Relaxed structures: F-43m AlP(100) on Pnma Sr2Sn(001)

6 cells of AlP(100) on 2 of Sr2Sn(001), with [010] along [010]; the film is strained by +2.4% and −2.1% in the plane and +0.0% along its normal. The learned potential PET-MAD placed the film on the substrate, for up to three pairs of terminations. DFT then relaxed up to 6 Å on each side of the interface, with the rest of the substrate held and the rest of the film rigid, and the same atoms of each slab alone.

The interface (42 Al, 42 P, 20 Sn and 40 Sr atoms), relaxed in r2SCAN+rVV10:
144
Lattice="5.3505 0 0 0 16.7763 0 0 0 56" pbc="T T F"
Sr 4.013 3.938 6.926
Sr 4.013 12.326 6.926
Sr 1.33 7.216 7.64
Sr 1.33 15.604 7.64
Sn 1.337 2.15 7.667
Sn 1.337 10.538 7.667
Sr 4.01 1.193 9.34
Sr 4.01 9.581 9.34
Sn 4.008 6.256 9.557
Sn 4.008 14.644 9.557
Sr 1.336 4.05 10.412
Sr 1.336 12.438 10.412
Sr 1.338 8.209 11.778
Sr 1.338 16.598 11.778
Sn 4.013 2.107 12.525
Sn 4.013 10.495 12.525
Sr 4.013 5.503 12.859
Sr 4.013 13.891 12.859
Sr 1.338 2.885 14.345
Sr 1.338 11.273 14.345
Sn 1.338 6.281 14.68
Sn 1.338 14.669 14.68
Sr 4.013 0.179 15.427
Sr 4.013 8.567 15.427
Sr 4.013 4.373 16.817
Sr 4.013 12.761 16.817
Sn 1.338 2.087 17.564
Sn 1.338 10.475 17.564
Sr 1.338 7.079 17.898
Sr 1.338 15.467 17.898
Sr 4.013 1.309 19.384
Sr 4.013 9.697 19.384
Sn 4.013 6.301 19.719
Sn 4.013 14.689 19.719
Sr 1.338 4.015 20.466
Sr 1.338 12.403 20.466
Sr 1.338 8.209 21.856
Sr 1.338 16.598 21.856
Sn 4.013 2.107 22.603
Sn 4.013 10.495 22.603
Sr 4.013 5.503 22.937
Sr 4.013 13.891 22.937
Sr 1.338 2.885 24.423
Sr 1.338 11.273 24.423
Sn 1.338 6.281 24.757
Sn 1.338 14.669 24.757
Sr 4.013 0.179 25.505
Sr 4.013 8.567 25.505
Sr 4.098 4.266 26.84
Sr 3.955 12.552 26.811
Sn 1.406 2.15 27.675
Sn 1.253 10.486 27.699
Sr 1.316 15.643 27.838
Sr 1.343 7.237 27.947
Sn 3.954 14.617 29.191
Sn 4.111 6.264 29.588
Sr 3.987 1.116 29.896
Sr 3.588 9.693 30.214
Sr 1.295 4.041 30.375
Sr 1.298 12.693 30.405
Al 4.428 15.017 31.672
Al 0.253 7.776 31.81
Al 3.896 5.194 32.07
P 0.742 10.284 32.335
P 3.359 2.812 32.446
P 0.69 16.508 32.456
P 3.246 13.335 32.709
P 3.375 7.649 32.755
P 0.735 5.561 32.876
Al 4.669 1.108 33.861
Al 4.754 11.973 33.923
Al 1.952 14.977 33.945
Al 2.1 9.28 34.002
Al 1.986 3.856 34.074
Al 4.684 6.661 34.417
P 0.655 13.515 35.316
P 3.34 16.422 35.279
P 0.656 2.395 35.357
P 3.368 10.732 35.371
P 3.325 5.144 35.54
P 0.761 8.067 35.549
Al 2.021 0.982 36.732
Al 2.022 12.182 36.731
Al 4.674 14.972 36.694
Al 4.716 3.753 36.805
Al 2.018 6.583 36.844
Al 4.677 9.408 36.812
P 3.355 2.388 38.14
P 0.68 5.184 38.14
P 3.355 7.981 38.14
P 0.68 10.777 38.14
P 3.355 13.573 38.14
P 0.68 16.369 38.14
Al 4.693 0.99 39.506
Al 2.017 3.786 39.506
Al 4.693 6.582 39.506
Al 2.017 9.379 39.506
Al 4.693 12.175 39.506
Al 2.017 14.971 39.506
P 0.68 2.388 40.872
P 3.355 5.184 40.872
P 0.68 7.981 40.872
P 3.355 10.777 40.872
P 0.68 13.573 40.872
P 3.355 16.369 40.872
Al 2.017 0.99 42.238
Al 4.693 3.786 42.238
Al 2.017 6.582 42.238
Al 4.693 9.379 42.238
Al 2.017 12.175 42.238
Al 4.693 14.971 42.238
P 3.355 2.388 43.604
P 0.68 5.184 43.604
P 3.355 7.981 43.604
P 0.68 10.777 43.604
P 3.355 13.573 43.604
P 0.68 16.369 43.604
Al 4.695 0.992 44.956
Al 2.022 3.79 44.98
Al 4.695 6.584 44.956
Al 2.022 9.382 44.98
Al 4.695 12.176 44.956
Al 2.022 14.974 44.98
P 0.665 2.384 46.327
P 3.37 5.198 46.334
P 0.665 7.976 46.327
P 3.37 10.79 46.334
P 0.665 13.569 46.327
P 3.37 16.382 46.334
Al 2.015 0.996 47.711
Al 4.695 3.789 47.729
Al 2.015 6.588 47.711
Al 4.695 9.382 47.729
Al 2.015 12.18 47.711
Al 4.695 14.974 47.729
Al 4.684 0.989 49.098
P 3.173 2.563 49.126
P 0.862 5.023 49.127
Al 4.684 6.581 49.098
P 3.173 8.155 49.126
P 0.862 10.616 49.127
Al 4.684 12.173 49.098
P 3.173 13.747 49.126
P 0.862 16.208 49.127

The strained slab of F-43m AlP(100) alone (42 Al and 42 P atoms), relaxed in r2SCAN+rVV10:
84
Lattice="5.3505 0 0 0 16.7763 0 0 0 30.24" pbc="T T F"
P 3.178 2.214 6.848
Al 4.706 3.783 6.823
P 0.882 5.353 6.847
P 3.178 7.806 6.848
Al 4.707 9.375 6.824
P 0.883 10.944 6.848
P 3.178 13.398 6.848
Al 4.706 14.967 6.824
P 0.883 16.537 6.848
Al 4.705 0.987 8.255
Al 2.03 3.783 8.281
Al 4.705 6.579 8.255
Al 2.03 9.375 8.281
Al 4.705 12.171 8.255
Al 2.03 14.967 8.281
P 0.68 2.388 9.657
P 3.379 5.177 9.657
P 0.681 7.98 9.657
P 3.379 10.77 9.657
P 0.681 13.572 9.657
P 3.379 16.361 9.657
Al 2.03 0.987 11.016
Al 4.705 3.783 11.03
Al 2.03 6.579 11.016
Al 4.705 9.374 11.03
Al 2.03 12.171 11.016
Al 4.705 14.967 11.03
P 3.369 2.383 12.39
P 0.694 5.179 12.39
P 3.369 7.975 12.39
P 0.694 10.772 12.39
P 3.369 13.568 12.39
P 0.694 16.364 12.39
Al 4.706 0.985 13.756
Al 2.031 3.781 13.756
Al 4.706 6.577 13.756
Al 2.031 9.374 13.756
Al 4.706 12.17 13.756
Al 2.031 14.966 13.756
P 0.694 2.383 15.122
P 3.369 5.179 15.122
P 0.694 7.975 15.122
P 3.369 10.772 15.122
P 0.694 13.568 15.122
P 3.369 16.364 15.122
Al 2.031 0.985 16.488
Al 4.706 3.781 16.488
Al 2.031 6.577 16.488
Al 4.706 9.374 16.488
Al 2.031 12.17 16.488
Al 4.706 14.966 16.488
P 3.369 2.383 17.853
P 0.694 5.179 17.853
P 3.369 7.975 17.853
P 0.694 10.772 17.853
P 3.369 13.568 17.853
P 0.694 16.364 17.853
Al 4.708 0.987 19.206
Al 2.036 3.785 19.23
Al 4.708 6.579 19.206
Al 2.036 9.377 19.23
Al 4.708 12.171 19.206
Al 2.036 14.969 19.23
P 0.679 2.379 20.576
P 3.384 5.193 20.584
P 0.679 7.971 20.576
P 3.384 10.785 20.584
P 0.679 13.563 20.576
P 3.384 16.377 20.584
Al 2.029 0.991 21.96
Al 4.709 3.784 21.978
Al 2.029 6.583 21.96
Al 4.709 9.377 21.978
Al 2.029 12.175 21.96
Al 4.709 14.969 21.978
Al 4.698 0.984 23.347
Al 4.698 6.576 23.347
Al 4.698 12.168 23.347
P 3.187 2.558 23.376
P 0.876 5.018 23.377
P 3.187 8.15 23.376
P 0.876 10.611 23.377
P 3.187 13.742 23.376
P 0.876 16.203 23.377

The interface (42 Al, 42 P, 20 Sn and 40 Sr atoms), relaxed in r2SCAN+rVV10:
144
Lattice="5.3505 0 0 0 16.7763 0 0 0 57.6" pbc="T T F"
Sr 4.013 3.938 6.782
Sr 4.013 12.326 6.782
Sn 1.337 2.15 7.523
Sr 1.33 7.216 7.495
Sn 1.337 10.538 7.523
Sr 1.33 15.604 7.495
Sr 4.01 1.193 9.195
Sr 4.01 9.581 9.195
Sn 4.008 6.256 9.413
Sn 4.008 14.644 9.413
Sr 1.336 4.05 10.268
Sr 1.336 12.438 10.268
Sr 1.338 8.209 11.634
Sr 1.338 16.598 11.634
Sn 4.013 2.107 12.381
Sn 4.013 10.495 12.381
Sr 4.013 5.503 12.715
Sr 4.013 13.891 12.715
Sr 1.338 2.885 14.201
Sr 1.338 11.273 14.201
Sn 1.338 6.281 14.536
Sn 1.338 14.669 14.536
Sr 4.013 0.179 15.283
Sr 4.013 8.567 15.283
Sr 4.013 4.373 16.673
Sr 4.013 12.761 16.673
Sn 1.338 2.087 17.42
Sn 1.338 10.475 17.42
Sr 1.338 7.079 17.754
Sr 1.338 15.467 17.754
Sr 4.013 1.309 19.24
Sr 4.013 9.697 19.24
Sn 4.013 6.301 19.574
Sn 4.013 14.689 19.574
Sr 1.338 4.015 20.322
Sr 1.338 12.403 20.322
Sr 1.338 8.209 21.711
Sr 1.338 16.598 21.711
Sn 4.013 2.107 22.459
Sn 4.013 10.495 22.459
Sr 4.013 5.503 22.793
Sr 4.013 13.891 22.793
Sr 1.338 2.885 24.279
Sr 1.338 11.273 24.279
Sn 1.338 6.281 24.613
Sn 1.338 14.669 24.613
Sr 4.013 0.179 25.36
Sr 4.013 8.567 25.36
Sr 4.059 12.663 26.678
Sr 3.983 4.358 26.784
Sn 1.306 1.827 27.419
Sn 1.416 10.65 27.527
Sr 1.381 15.287 27.832
Sr 1.269 7.33 27.864
Sr 3.965 0.951 29.324
Sn 3.883 6.207 29.389
Sr 4.156 9.77 29.63
Sn 4.251 14.533 29.978
Sr 1.195 4.001 30.144
Sr 1.651 12.477 30.299
P 4.599 7.554 31.503
P 4.338 12.356 31.548
P 4.065 2.7 31.552
Al 3.417 14.255 32.687
Al 2.944 8.961 32.848
Al 5.089 1.278 33.042
Al 0.5 6.038 32.958
Al 0.738 11.19 32.973
Al 2.663 3.934 33.07
P 1.726 13.183 34.038
P 4.335 16.019 34.051
P 1.585 2.096 34.231
P 1.67 7.604 34.296
P 4.339 10.31 34.265
P 4.33 4.909 34.397
Al 2.92 0.587 35.536
Al 3.048 11.842 35.545
Al 0.369 14.607 35.466
Al 0.263 3.434 35.685
Al 3.011 6.291 35.699
Al 0.338 8.988 35.65
P 1.686 10.455 36.947
P 4.371 13.251 36.912
P 1.634 15.98 36.933
P 4.273 1.972 36.954
P 1.656 4.83 36.997
P 4.354 7.65 37.041
Al 0.32 0.635 38.333
Al 2.995 3.431 38.333
Al 0.32 6.227 38.333
Al 2.995 9.023 38.333
Al 0.32 11.819 38.333
Al 2.995 14.615 38.333
P 1.658 2.033 39.699
P 4.333 4.829 39.699
P 1.658 7.625 39.699
P 4.333 10.421 39.699
P 1.658 13.217 39.699
P 4.333 16.013 39.699
Al 2.995 0.635 41.065
Al 0.32 3.431 41.065
Al 2.995 6.227 41.065
Al 0.32 9.023 41.065
Al 2.995 11.819 41.065
Al 0.32 14.615 41.065
P 4.333 2.033 42.431
P 1.658 4.829 42.431
P 4.333 7.625 42.431
P 1.658 10.421 42.431
P 4.333 13.217 42.431
P 1.658 16.013 42.431
Al 0.32 0.635 43.797
Al 2.995 3.431 43.797
Al 0.32 6.227 43.797
Al 2.995 9.023 43.797
Al 0.32 11.819 43.797
Al 2.995 14.615 43.797
P 1.657 2.033 45.138
P 1.657 7.625 45.138
P 1.657 13.217 45.138
P 4.33 4.832 45.176
P 4.33 10.424 45.176
P 4.33 16.016 45.176
Al 2.978 0.665 46.519
Al 0.335 3.404 46.512
Al 2.978 6.257 46.519
Al 0.335 8.996 46.512
Al 2.978 11.849 46.519
Al 0.335 14.589 46.512
P 4.334 2.038 47.918
P 1.655 4.828 47.871
P 4.334 7.63 47.918
P 1.655 10.421 47.871
P 4.334 13.222 47.918
P 1.655 16.013 47.871
Al 5.328 0.281 49.163
Al 3.341 3.793 49.167
Al 5.328 5.873 49.163
Al 3.341 9.386 49.167
Al 5.328 11.465 49.163
Al 3.341 14.978 49.167
P 4.306 4.863 50.859
P 4.306 10.455 50.859
P 4.306 16.047 50.859

The strained slab of F-43m AlP(100) alone (42 Al and 42 P atoms), relaxed in r2SCAN+rVV10:
84
Lattice="5.3505 0 0 0 16.7763 0 0 0 33.6" pbc="T T F"
P 4.314 2.03 7
P 4.316 7.623 7
P 4.315 13.214 7
Al 5.324 1.001 8.669
Al 3.327 3.081 8.671
Al 5.325 6.593 8.669
Al 3.329 8.673 8.671
Al 5.326 12.185 8.669
Al 3.329 14.265 8.671
P 4.327 4.837 9.925
P 4.329 10.429 9.925
P 4.327 16.021 9.926
P 1.649 2.043 9.978
P 1.65 7.634 9.978
P 1.65 13.227 9.978
Al 2.98 0.622 11.335
Al 0.32 3.46 11.338
Al 2.98 6.214 11.335
Al 0.321 9.052 11.338
Al 2.981 11.806 11.335
Al 0.321 14.644 11.338
P 4.326 2.04 12.692
P 1.652 4.837 12.711
P 4.326 7.632 12.692
P 1.652 10.429 12.711
P 4.326 13.224 12.692
P 1.652 16.021 12.711
Al 0.314 0.642 14.067
Al 2.989 3.438 14.067
Al 0.314 6.234 14.067
Al 2.989 9.03 14.067
Al 0.314 11.826 14.067
Al 2.989 14.623 14.067
P 1.651 2.04 15.433
P 4.327 4.836 15.433
P 1.651 7.632 15.433
P 4.327 10.428 15.433
P 1.651 13.225 15.433
P 4.327 16.021 15.433
Al 2.989 0.642 16.799
Al 0.314 3.438 16.799
Al 2.989 6.234 16.799
Al 0.314 9.03 16.799
Al 2.989 11.826 16.799
Al 0.314 14.623 16.799
P 4.327 2.04 18.165
P 1.651 4.836 18.165
P 4.327 7.632 18.165
P 1.651 10.428 18.165
P 4.327 13.225 18.165
P 1.651 16.021 18.165
Al 0.314 0.642 19.531
Al 2.989 3.438 19.531
Al 0.314 6.234 19.531
Al 2.989 9.03 19.531
Al 0.314 11.826 19.531
Al 2.989 14.623 19.531
P 1.65 2.041 20.872
P 4.324 4.839 20.91
P 1.65 7.633 20.872
P 4.324 10.431 20.91
P 1.65 13.225 20.872
P 4.324 16.023 20.91
Al 0.329 3.412 22.247
Al 0.329 9.004 22.247
Al 0.329 14.596 22.247
Al 2.972 0.673 22.253
Al 2.972 6.265 22.253
Al 2.972 11.857 22.253
P 1.649 4.836 23.605
P 1.649 10.428 23.605
P 1.649 16.02 23.605
P 4.327 2.046 23.652
P 4.327 7.638 23.652
P 4.327 13.23 23.652
Al 5.322 0.288 24.897
Al 3.334 3.801 24.901
Al 5.322 5.88 24.897
Al 3.334 9.393 24.901
Al 5.322 11.472 24.897
Al 3.334 14.985 24.901
P 4.3 4.871 26.593
P 4.3 10.463 26.593
P 4.3 16.055 26.593
